Relaxed structures: amorphous SiO2/HfO2 with an oxide layer of 50% Bi and 50% Ti

Each slab has the added oxide between SiO2 below and HfO2 above. Learned potentials melted, quenched and relaxed it. DFT then relaxed only its middle, for up to 12 steps.

A slab (Bi4Hf24O110Si24Ti4), relaxed in r2SCAN:
166
Lattice="10.5 0 0 0 10.5 0 0 0 29" pbc="T T F"
O 6.755 5.609 5.326
O 3.919 6.022 5.317
O 9.316 6.219 5.334
O 10.026 8.776 5.333
O 8.464 3.611 5.501
O 1.366 6.71 5.499
O 8.96 0.891 5.715
Si 8.218 5.173 5.9
Si 10.4 7.28 5.901
O 2.693 2.35 6.013
Si 5.292 5.45 6
O 5.055 3.831 6.067
O 0.951 0.298 6.181
Si 9.948 10.167 6.183
Si 8.991 2.382 6.42
Si 2.692 6.386 6.351
O 4.995 1.237 6.708
Si 4.161 2.634 6.685
O 0.071 2.704 6.692
Si 1.38 1.749 6.779
O 3.12 7.67 7.245
O 5.299 9.043 7.319
O 2.547 5.173 7.444
O 5.401 6.365 7.367
O 8.339 5.241 7.519
O 10.437 7.407 7.531
O 9.418 9.768 7.681
Si 5.199 0.071 7.834
O 8.08 2.36 7.774
Si 4.609 7.704 7.902
O 3.86 3.095 8.207
O 1.715 1.569 8.342
O 6.625 0.3 8.541
Si 9.597 8.398 8.531
O 3.906 0.121 8.812
Si 3.162 4.442 8.772
O 8.208 7.57 8.8
Si 7.431 1.602 9.043
Si 8.342 5.941 8.96
Si 2.53 0.651 9.382
O 4.559 7.887 9.526
O 4.017 5.511 9.6
O 1.712 9.811 9.609
O 7.035 5.318 9.658
O 6.482 2.715 9.771
O 9.665 5.563 9.82
O 10.212 8.415 10.001
O 2.214 3.937 10.057
O 8.487 1.235 10.226
Si 3.682 6.86 10.445
O 0.224 2.497 10.535
O 2.132 7.365 10.477
Si 6.929 4.028 10.579
Si 1.184 8.677 10.591
O 2.711 1.484 10.74
Si 1.738 2.746 11.092
Si 9.327 2.191 11.231
O 8.546 3.746 11.188
Si 9.434 5.346 11.412
O 6.103 4.395 11.842
O 8.27 6.297 11.939
O 4.112 6.675 11.976
O 0.99 9.273 12.062
O 0.206 5.339 12.324
O 1.58 2.606 12.728
O 9.427 1.769 12.751
O 5.252 2.497 13.153
Si 5.963 3.928 13.398
O 9.116 8.862 13.436
Si 3.858 6.138 13.497
Si 0.223 9.152 13.495
O 2.49 5.306 13.758
Bi 7.849 7.184 13.777
O 5.041 5.142 13.913
Ti 0.33 1.997 14.083
Ti 0.691 5.958 14.148
O 0.855 7.775 14.11
O 7.361 4.024 14.216
O 0.466 0.071 14.261
O 3.99 7.448 14.445
Bi 4.371 1.37 14.616
O 0.243 3.946 14.591
O 9.282 6.029 14.791
Bi 8.005 0.32 15.352
O 6.301 1.517 15.4
O 9.202 2.122 15.387
O 3.8 3.207 15.402
Ti 2.152 3.91 15.603
Hf 8.854 4.106 15.585
O 1.422 2.18 15.761
Ti 5.188 7.642 15.832
O 6.191 9.127 15.849
O 1.336 5.733 15.912
O 6.299 6.298 15.918
O 7.737 4.347 17.309
O 7.708 0.319 17.486
O 2.279 4.017 17.508
O 10.232 4.007 17.512
O 2.291 0.437 17.718
O 10.312 0.485 17.743
Bi 6.205 2.346 17.74
O 4.911 7.617 17.682
O 2.271 7.652 17.734
O 5.002 0.413 17.777
O 5.013 4.3 17.797
O 10.274 7.61 17.782
Hf 1.093 2.157 17.91
Hf 1.088 5.944 17.937
O 7.48 7.62 17.864
Hf 6.382 5.843 18.004
Hf 6.358 9.33 18.1
Hf 1.11 9.3 18.182
Hf 8.954 0.584 19.239
Hf 9.002 4.066 19.176
Hf 3.669 0.554 19.268
O 7.862 2.344 19.251
Hf 3.68 4.062 19.253
Hf 3.639 7.557 19.316
Hf 8.91 7.566 19.281
O 2.529 2.328 19.356
O 2.537 5.775 19.394
O 7.817 5.724 19.473
O 10.363 2.335 19.639
O 10.342 5.766 19.634
O 2.518 9.306 19.639
O 7.799 9.405 19.57
O 5.011 2.324 19.693
O 5.088 5.948 19.716
O 5.066 9.241 19.72
O 10.319 9.317 19.742
O 3.932 0.569 21.376
O 9.182 0.574 21.373
O 3.936 4.07 21.376
O 9.185 4.075 21.375
O 3.937 7.575 21.379
O 9.189 7.567 21.376
O 1.207 0.569 21.569
O 6.456 0.57 21.573
O 1.21 4.07 21.571
O 6.46 4.071 21.57
O 1.215 7.569 21.57
O 6.463 7.568 21.572
Hf 0.093 2.32 21.857
Hf 5.342 2.32 21.86
Hf 0.095 5.82 21.86
Hf 5.346 5.819 21.86
Hf 0.095 9.317 21.856
Hf 5.343 9.318 21.861
Hf 2.678 0.568 22.958
Hf 7.927 0.57 22.958
Hf 2.678 4.067 22.96
Hf 7.93 4.07 22.959
Hf 2.681 7.568 22.961
Hf 7.932 7.568 22.96
O 3.969 2.319 23.328
O 9.22 2.322 23.326
O 3.972 5.817 23.329
O 9.223 5.819 23.332
O 3.972 9.32 23.334
O 9.222 9.321 23.324
O 1.529 2.317 23.386
O 6.779 2.321 23.387
O 1.531 5.819 23.39
O 6.782 5.819 23.389
O 1.53 9.317 23.385
O 6.781 9.318 23.386

A slab (Bi4Hf24O110Si24Ti4), relaxed in r2SCAN:
166
Lattice="10.5 0 0 0 10.5 0 0 0 29" pbc="T T F"
O 9.346 1.275 5.149
O 10.116 6.56 5.134
O 10.09 9.16 5.064
O 9.196 4.045 5.28
O 2.081 8.043 5.374
Si 0.441 7.893 5.646
O 7.469 5.895 5.814
Si 9.2 10.285 5.84
Si 9.087 5.543 5.925
O 7.614 9.796 5.937
O 4.703 9.292 5.964
O 5.853 1.203 6.13
Si 9.341 2.633 6.069
O 4.55 5.86 6.121
Si 3.198 8.731 6.446
Si 6.062 10.117 6.476
O 5.995 3.833 6.591
Si 6.083 5.442 6.588
O 8.076 2.392 7.049
O 0.166 2.857 6.971
O 2.293 9.936 7.04
Si 6.465 2.39 7.074
O 10.027 10.475 7.245
Si 3.392 6.002 7.322
O 0.282 7.858 7.287
O 1.754 5.787 7.389
O 9.614 5.577 7.502
O 3.493 7.612 7.599
Si 1.002 10.329 7.94
O 6.267 6.156 8.031
Si 0.398 6.431 8.098
O 6.15 9.936 8.092
O 3.85 4.76 8.292
O 1.461 1.271 8.521
Si 0.568 2.601 8.513
O 6.029 2.026 8.591
O 1.51 3.81 8.962
Bi 8.952 8.949 9.073
O 8.185 0.463 9.221
Si 6.602 0.608 9.17
O 0.561 9.495 9.274
Si 2.977 4.132 9.502
O 9.895 2.585 9.617
Si 6.624 6.637 9.619
O 0.53 6.507 9.698
O 8.191 6.821 9.694
O 3.521 2.796 10.255
O 6.066 8.105 10.296
O 2.834 5.428 10.459
O 5.985 0.184 10.605
O 5.812 5.635 10.669
Si 1.718 6.524 10.838
O 2.271 8.033 10.849
O 2.458 0.241 10.857
Si 10.174 2.45 11.215
Si 2.718 1.792 11.287
Si 6.521 9.301 11.291
O 8.243 9.265 11.31
O 1.268 2.455 11.509
Si 1.887 9.41 11.608
O 9.536 1.06 11.725
O 9.555 3.642 12.066
O 0.297 9.332 12.086
Si 5.405 5.678 12.241
Si 9.363 10.073 12.268
O 1.37 6.067 12.376
O 3.533 1.771 12.694
O 3.988 6.319 12.738
O 5.41 4.112 12.762
O 6.133 9.436 12.849
O 6.535 6.525 13.045
O 2.726 9.386 12.997
O 7.089 1.791 13.438
Si 2.599 5.782 13.443
Bi 8.102 3.704 13.566
O 8.698 10.134 13.737
Ti 4.398 3.038 13.838
Ti 6.907 0.164 14.048
O 3.006 4.279 13.967
O 8.786 7.269 14.088
Ti 3.153 0.057 14.297
Si 7.282 6.801 14.459
O 4.793 0.976 14.636
O 2.156 6.791 14.673
O 1.756 1.058 14.778
O 0.1 5.224 14.761
Ti 10.421 7.103 14.892
O 7.25 5.421 15.29
O 5.356 3.197 15.45
O 6.573 7.871 15.462
O 8.846 3.209 15.568
O 0.345 8.767 15.577
O 3.442 9.456 15.707
O 6.892 0.026 15.927
Bi 0.091 1.069 15.99
Bi 3.468 7.469 16.219
Hf 10.19 4.561 16.525
Hf 5.223 1.257 16.671
Hf 6.729 4.058 16.73
O 9.877 6.726 16.655
O 0.875 2.893 16.852
Hf 6.876 8.862 17.127
O 3.593 1.953 17.53
O 6.566 2.288 17.62
Hf 0.105 8.445 17.6
O 5.234 4.978 17.66
O 2.034 7.728 17.704
O 0.867 10.451 17.748
O 8.49 4.611 17.779
O 1.43 5.147 17.843
O 5.268 9.91 17.833
O 8.64 9.408 17.944
Hf 2.448 3.389 18.223
O 6.086 7.524 18.615
O 8.857 2.066 19.221
O 0.164 7.495 19.373
O 1.558 2.324 19.509
Hf 5.128 5.727 19.46
Hf 1.693 6.349 19.483
Hf 8.539 0.226 19.611
Hf 1.598 0.433 19.581
Hf 8.656 3.984 19.632
Hf 4.962 8.961 19.604
O 3.716 7.26 19.681
O 3.331 4.651 19.803
O 3.289 9.978 20.048
O 6.782 4.664 20.102
O 10.394 4.691 20.109
O 6.781 9.85 20.113
O 10.333 10.102 20.137
O 1.575 0.738 21.746
O 8.586 0.737 21.748
O 1.57 5.986 21.743
O 5.086 5.982 21.745
O 8.574 5.988 21.746
O 5.086 0.733 21.75
O 1.575 3.462 21.937
O 5.078 3.457 21.934
O 8.576 3.461 21.939
O 1.581 8.712 21.933
O 5.083 8.709 21.938
O 8.582 8.711 21.943
Hf 3.327 4.576 22.224
Hf 6.827 4.58 22.229
Hf 10.325 4.58 22.227
Hf 3.332 9.828 22.23
Hf 6.834 9.828 22.232
Hf 10.331 9.832 22.23
Hf 1.576 1.995 23.328
Hf 5.079 1.995 23.329
Hf 8.578 1.995 23.329
Hf 1.578 7.246 23.323
Hf 5.08 7.242 23.326
Hf 8.58 7.242 23.331
O 3.329 0.703 23.697
O 6.835 0.704 23.701
O 10.331 0.704 23.703
O 3.328 5.953 23.689
O 6.829 5.953 23.702
O 10.325 5.954 23.699
O 3.327 3.144 23.754
O 6.824 3.146 23.758
O 10.326 3.146 23.756
O 3.329 8.393 23.755
O 6.829 8.394 23.76
O 10.334 8.395 23.756

A slab (Bi4Hf24O110Si24Ti4), relaxed in r2SCAN:
166
Lattice="10.5 0 0 0 10.5 0 0 0 29" pbc="T T F"
O 8.869 8.301 5.134
O 10.175 5.834 5.255
O 0.759 0.532 5.391
O 0.396 3.266 5.437
O 6.502 7.397 5.381
O 6.655 10.052 5.384
O 6.299 2.237 5.52
O 8.28 4 5.535
O 0.887 8.255 5.696
Si 10.03 7.358 5.822
Si 7.415 8.677 5.778
Si 9.808 4.388 5.93
O 5.803 4.938 5.933
Si 6.811 3.659 6.127
Si 0.844 1.93 6.242
Si 6.358 0.833 6.365
Si 0.954 9.727 6.377
Si 6.037 6.415 6.576
O 2.39 1.992 6.805
O 2.43 9.941 7.045
O 4.859 0.7 7.081
O 4.779 7.23 7.218
O 7.738 0.859 7.264
O 10.222 1.77 7.442
O 9.678 7.114 7.385
O 7.6 8.695 7.421
O 10.159 9.803 7.399
Si 3.263 0.778 7.516
O 9.866 4.404 7.544
O 6.827 3.411 7.724
O 7.197 6.24 7.735
Si 9.21 0.554 7.911
Si 8.287 7.394 8.153
O 2.878 5.903 8.286
O 4.265 3.652 8.542
Si 3.914 7.117 8.561
O 1.537 3.704 8.89
Si 5.818 3.249 8.991
Si 0.049 4.365 9.016
O 3.261 0.956 9.136
Si 2.957 4.468 9.06
O 3.085 8.397 9.068
O 8.844 0.761 9.479
O 0.326 5.875 9.511
O 6.242 1.777 9.598
O 5.017 6.798 9.747
O 8.642 7.475 9.695
O 0.579 8.326 10.031
O 9.637 3.77 10.218
O 6.061 4.317 10.17
Si 10.125 7.078 10.282
Si 7.563 1.21 10.421
Si 2.13 8.494 10.38
O 3.203 4.829 10.606
Si 3.263 0.623 10.726
Ti 5.925 5.893 11.016
O 2.144 9.966 11.001
O 7.301 10.318 11.215
O 4.572 0.048 11.435
O 2.673 7.384 11.44
O 7.924 2.421 11.452
O 2.711 1.878 11.633
Si 8.714 3.847 11.579
O 7.82 5.298 11.557
O 6.886 7.542 11.694
O 9.857 6.736 11.823
Si 3.054 5.836 11.855
Si 7.182 9.147 12.299
O 4.632 5.921 12.427
Si 8.348 6.901 12.452
O 1.856 5.276 12.722
O 8.553 8.558 12.932
Si 3.21 2.3 13.107
O 4.369 3.379 13.054
O 9.416 3.899 13.052
Bi 4.069 9.505 13.349
O 6.137 9.463 13.462
O 8.053 6.195 13.868
O 3.721 1.06 14.119
O 2.059 2.838 14.173
O 6.869 3.873 14.504
Hf 4.999 4.504 14.565
Ti 8.545 4.329 14.727
Bi 1.307 4.824 14.663
O 3.225 5.625 14.974
O 4.541 8.434 15.345
Bi 7.306 7.248 15.714
O 1.808 7.738 15.924
Hf 2.876 1.822 15.995
O 5.546 5.976 15.999
O 4.569 3.421 16.143
O 8.72 5.728 16.14
Ti 3.509 7.199 16.114
O 1.883 0.172 16.152
O 9.081 3.356 16.168
O 1.886 3.479 16.735
Hf 1.474 9.121 17.377
O 3.793 1.125 17.662
O 10.184 8.075 17.675
O 3.469 8.47 17.738
Hf 5.268 4.648 17.816
O 3.432 5.903 17.779
O 7.248 8.325 17.8
O 7.415 0.441 17.935
Hf 8.732 4.455 17.862
Bi 5.353 9.783 17.885
O 0.03 0.115 18.019
O 7.067 5.725 17.983
O 0.22 5.216 18.101
O 6.697 3.294 18.307
Ti 1.983 4.413 18.344
Hf 8.852 9.493 18.407
O 3.842 3.652 18.885
O 9.126 2.782 19.062
O 1.558 2.919 19.341
Hf 7.291 1.75 19.381
Hf 0.032 6.869 19.409
O 1.656 8.148 19.35
Hf 0.143 1.484 19.475
Hf 3.467 1.794 19.492
Hf 7.034 7.033 19.495
Hf 3.506 7.171 19.451
O 5.304 8.305 19.553
O 5.356 0.794 19.814
O 5.285 5.751 19.832
O 1.937 0.479 19.942
O 8.803 5.62 19.868
O 1.915 5.688 19.941
O 8.837 8.159 19.872
O 8.876 0.39 20.003
O 0.096 1.617 21.576
O 3.6 1.613 21.575
O 7.104 1.616 21.579
O 0.1 6.868 21.588
O 3.602 6.863 21.585
O 7.107 6.865 21.584
O 0.103 4.341 21.784
O 3.599 4.336 21.773
O 7.104 4.339 21.779
O 0.104 9.588 21.776
O 3.605 9.586 21.77
O 7.108 9.588 21.773
Hf 1.854 0.203 22.055
Hf 5.356 0.203 22.059
Hf 8.855 0.207 22.062
Hf 1.852 5.455 22.071
Hf 5.352 5.454 22.065
Hf 8.854 5.457 22.072
Hf 0.101 2.865 23.166
Hf 3.6 2.865 23.161
Hf 7.102 2.868 23.166
Hf 0.104 8.121 23.171
Hf 3.605 8.119 23.165
Hf 7.106 8.119 23.166
O 1.85 1.572 23.527
O 5.351 1.572 23.532
O 8.852 1.575 23.536
O 1.854 6.826 23.542
O 5.357 6.823 23.536
O 8.853 6.827 23.546
O 1.854 4.014 23.598
O 5.348 4.014 23.588
O 8.851 4.016 23.598
O 1.857 9.268 23.589
O 5.355 9.266 23.587
O 8.855 9.271 23.593

A slab (Bi4Hf24O110Si24Ti4), relaxed in r2SCAN:
166
Lattice="10.5 0 0 0 10.5 0 0 0 29" pbc="T T F"
O 4.819 0.511 5.132
O 2.461 5.691 5.296
O 5.513 8.206 5.284
O 7.657 6.452 5.437
O 1.726 8.403 5.399
O 7.354 10.024 5.4
O 10.147 10.12 5.372
O 2.208 0.648 5.46
O 3.628 3.132 5.486
O 5.112 5.533 5.473
O 10.402 6.494 5.666
Si 5.764 9.775 5.727
Si 3.611 1.467 5.809
Si 3.704 4.766 5.899
Si 6.106 6.777 5.876
Si 1.471 6.856 5.934
Si 1.202 9.896 5.879
Si 8.765 9.824 6.217
Si 8.962 6.721 6.408
O 8.879 8.307 6.813
O 5.441 9.821 7.334
O 8.666 0.412 7.406
O 3.866 1.414 7.409
O 3.632 4.993 7.519
O 1.766 6.825 7.542
O 6.324 6.992 7.481
O 1.096 9.805 7.483
O 8.414 3.063 7.554
O 8.94 5.704 7.688
Si 5.03 0.634 8.226
Si 7.987 1.631 8.203
O 6.371 1.542 8.276
Si 3.048 6.274 8.364
Si 8.961 4.293 8.484
O 4.09 7.516 8.562
O 0.04 3.918 8.845
Si 5.671 7.42 8.873
Si 0.901 10.075 9.077
O 0.674 1.197 9.175
O 10.265 8.929 9.44
Si 0.837 2.736 9.737
O 2.416 3.162 9.693
O 7.787 4.311 9.667
O 6.358 8.649 9.676
O 4.527 0.47 9.759
O 8.462 1.482 9.766
O 2.685 5.797 9.801
O 5.952 6.194 9.848
O 2.025 9.681 10.229
O 4.922 4.01 10.365
Si 6.381 4.772 10.406
Si 10.11 7.916 10.721
O 0.44 6.467 10.848
O 8.554 7.567 10.815
Si 3.408 3.631 10.894
Si 7.236 8.506 11.054
Si 7.782 1.108 11.207
O 6.29 1.74 11.209
Si 2.034 6.176 11.204
Si 4.81 1.086 11.258
O 0.391 2.796 11.276
O 7.717 9.998 11.428
O 3.731 2.248 11.72
O 2.566 7.573 11.831
Si 1.842 9.064 11.752
O 2.587 4.756 11.9
O 6.893 5.013 11.924
O 0.235 8.773 11.955
O 6.452 7.727 12.223
O 8.57 1.778 12.438
O 4.762 0.007 12.453
Bi 9.5 3.662 12.559
Si 6.409 6.247 12.915
O 2.22 10.049 12.936
O 4.888 5.924 13.273
Ti 3.656 0.277 13.945
O 7.442 6.178 14.145
O 10.338 2.935 14.279
Bi 0.168 0.888 14.421
Bi 3.849 4.896 14.716
O 2.232 1.382 14.838
O 4.671 1.778 14.834
O 7.329 0.038 15.208
O 3.149 6.724 15.301
O 3.754 9.749 15.411
Bi 6.581 1.959 15.846
O 5.585 4.881 16.025
Hf 7.274 6.167 16.118
O 5.97 7.976 16.187
O 9.99 0.764 16.409
O 8.744 7.981 16.41
Ti 7.323 9.198 16.356
Hf 3.375 1.388 16.558
O 8.945 5.259 16.748
Hf 3.675 7.984 16.669
O 5.263 0.702 17.127
O 1.781 8.487 17.23
O 3.601 3.132 17.479
O 1.88 0.667 17.616
Hf 10.44 7.87 17.692
O 9.012 2.767 17.8
O 0.899 3.001 18.003
O 6.372 2.994 17.975
Ti 10.004 4.402 18.015
O 0.713 6.033 18.032
O 6.526 6.125 18.018
O 3.728 6.329 17.992
Ti 10.387 1.325 18.076
O 7.307 9.874 18.073
Hf 5.085 4.594 18.231
O 3.919 9.038 18.593
O 10.38 9.739 18.647
Hf 5.317 10.428 18.96
Hf 2.092 9.87 19.225
O 9.128 7.682 19.265
Hf 2.46 2.779 19.415
Hf 7.739 2.802 19.437
Hf 2.295 6.085 19.444
O 3.732 1.024 19.451
O 9.042 1.117 19.549
O 8.928 4.676 19.47
Hf 7.623 6.374 19.622
O 3.687 4.437 19.69
Hf 8.484 9.672 19.694
O 1.473 7.97 19.904
O 1.189 1.135 19.985
O 1.212 4.469 20.016
O 6.421 4.562 20.005
O 6.684 8.204 20.039
O 6.556 1.061 20.052
O 2.461 2.803 21.622
O 7.714 2.804 21.64
O 2.457 6.302 21.621
O 7.709 6.307 21.639
O 2.463 9.816 21.623
O 7.718 9.813 21.64
O 5.188 2.806 21.832
O 10.432 2.804 21.826
O 5.183 6.307 21.826
O 10.429 6.303 21.823
O 5.189 9.809 21.831
O 10.434 9.805 21.828
Hf 1.049 1.056 22.108
Hf 6.303 1.057 22.125
Hf 1.045 4.554 22.105
Hf 6.299 4.556 22.122
Hf 1.044 8.054 22.104
Hf 6.298 8.057 22.123
Hf 3.708 2.805 23.213
Hf 8.966 2.801 23.223
Hf 3.707 6.305 23.21
Hf 8.963 6.302 23.222
Hf 3.711 9.809 23.211
Hf 8.968 9.804 23.223
O 2.418 1.06 23.583
O 4.858 1.056 23.645
O 7.672 1.056 23.601
O 10.115 1.053 23.643
O 2.414 4.557 23.579
O 4.854 4.558 23.64
O 7.668 4.555 23.596
O 10.111 4.553 23.64
O 10.111 8.05 23.638
O 2.415 8.058 23.573
O 4.853 8.056 23.641
O 7.668 8.056 23.596

A slab (Bi4Hf24O110Si24Ti4), relaxed in r2SCAN:
166
Lattice="10.5 0 0 0 10.5 0 0 0 29" pbc="T T F"
O 3.666 2.724 5.334
O 3.032 5.545 5.257
O 1.016 7.548 5.292
O 10.329 9.98 5.482
O 8.821 7.913 5.558
O 4.324 0.111 5.718
O 6.169 8.656 5.682
O 1.853 0.997 5.865
O 6.963 6.157 5.922
Si 2.386 6.914 5.939
O 3.54 8.05 5.92
O 9.912 2.078 5.978
Si 3.625 4.202 6.023
Si 10.304 8.427 5.96
Si 3.38 1.358 6.185
Si 7.364 7.682 6.226
Si 0.332 0.782 6.301
Si 4.714 9.126 6.263
O 7.902 3.769 6.41
O 5.187 4.408 6.391
O 10.488 4.592 6.702
Si 9.413 3.357 6.846
Si 6.7 4.818 6.768
O 2.556 3.998 7.247
O 1.871 6.428 7.423
O 10.494 8.426 7.591
Si 1.29 4.928 7.659
O 3.558 1.579 7.792
O 7.48 7.823 7.825
O 0.295 0.471 7.904
O 4.841 9.188 7.864
O 9.469 2.91 8.406
O 6.757 5.049 8.379
Si 10.331 9.633 8.68
O 4.723 3.605 9.007
O 8.795 9.75 9.103
Si 4.243 2.056 9.154
O 0.787 4.682 9.163
Si 7.8 8.481 9.29
Si 5.165 9.812 9.326
O 5.406 0.922 9.354
Si 5.835 4.564 9.624
Si 10.261 3.533 9.68
O 6.454 9.065 9.909
O 0.876 9.414 9.871
O 3.201 1.88 10.364
O 5.03 5.694 10.427
O 4.023 9.42 10.398
O 0.653 2.503 10.524
O 8.461 7.591 10.483
O 6.707 3.657 10.616
O 9.243 4.201 10.734
Si 1.945 1.99 11.36
O 2.485 5.674 11.533
Si 1.014 9.581 11.461
Si 7.936 3.817 11.621
Si 4.074 5.777 11.765
O 1.442 0.56 11.941
Si 9.272 7.736 11.903
Si 3.868 8.795 11.869
O 10.342 6.587 11.975
O 2.236 8.666 12
O 10.088 9.15 12.088
O 4.424 7.325 12.193
O 8.16 2.454 12.399
O 2.332 2.922 12.604
Bi 0.89 4.964 12.716
O 7.663 4.991 12.688
O 4.472 4.649 12.861
O 4.523 9.699 13.056
O 8.305 7.645 13.249
O 8.216 0.259 13.565
O 4.502 1.673 13.861
Si 8.368 1.848 13.887
Ti 3.759 3.301 13.964
Ti 8.052 5.949 14.148
Si 4.493 0.145 14.412
O 9.845 2.307 14.386
O 1.449 6.054 14.524
Bi 2.512 8.088 14.624
Bi 7.862 9.333 14.943
O 7.263 2.342 14.97
O 9.503 5.245 14.992
O 4.178 6.912 14.994
O 2.314 3.033 15.245
O 5.846 0.005 15.345
O 6.741 6.064 15.296
O 3.195 10.195 15.258
Bi 0.746 1.227 15.493
O 4.606 4.017 15.494
Ti 5.031 5.835 16.046
Ti 0.251 6.222 15.954
O 9.505 10.269 16.018
O 9.78 7.686 16.141
Hf 6.485 1.637 16.643
O 1.959 7.742 16.594
O 4.471 1.851 17.105
Hf 3.087 3.279 17.094
O 0.762 2.504 17.366
O 8.272 2.285 17.532
O 0.642 5.227 17.522
O 5.312 7.068 17.503
O 3.913 5.031 17.576
O 7.338 10.418 17.559
O 8.117 5.034 17.732
Hf 9.669 9.13 17.74
O 1.004 10.366 17.706
Hf 9.586 3.757 18.049
O 4.352 9.77 18.036
Hf 2.462 8.944 18.131
O 8.097 7.949 18.316
Hf 6.171 8.78 18.362
O 0.498 8.005 18.76
O 6.139 2.047 18.898
O 2.766 2.249 18.969
Hf 4.421 0.998 19.188
Hf 0.964 1.239 19.227
Hf 7.947 1.184 19.293
Hf 4.48 6.079 19.276
Hf 1.119 6.193 19.343
Hf 7.728 6.152 19.293
O 2.897 7.42 19.309
O 9.548 10.308 19.516
O 9.729 2.414 19.591
O 9.703 5.199 19.734
O 6.141 4.941 19.761
O 2.654 4.972 19.814
O 6.053 7.473 19.818
O 6.208 10.232 19.832
O 2.533 10.321 19.784
O 0.9 0.933 21.416
O 4.407 0.935 21.411
O 7.91 0.929 21.42
O 0.896 6.18 21.416
O 4.405 6.18 21.412
O 7.902 6.179 21.416
O 0.9 3.656 21.605
O 4.403 3.659 21.605
O 7.901 3.651 21.605
O 0.904 8.908 21.607
O 4.408 8.91 21.596
O 7.91 8.905 21.607
Hf 2.651 4.776 21.898
Hf 6.154 4.776 21.899
Hf 9.65 4.775 21.898
Hf 2.657 10.027 21.894
Hf 6.161 10.028 21.894
Hf 9.657 10.028 21.905
Hf 0.903 2.191 22.997
Hf 4.404 2.193 22.994
Hf 7.903 2.191 23
Hf 0.901 7.442 22.996
Hf 4.404 7.445 22.989
Hf 7.903 7.44 22.998
O 2.659 0.903 23.361
O 6.155 0.904 23.363
O 9.658 0.902 23.377
O 2.652 3.344 23.425
O 6.152 3.345 23.429
O 9.651 3.343 23.425
O 2.652 6.155 23.362
O 6.155 6.154 23.368
O 9.652 6.151 23.368
O 2.658 8.594 23.419
O 6.152 8.595 23.419
O 9.654 8.593 23.432
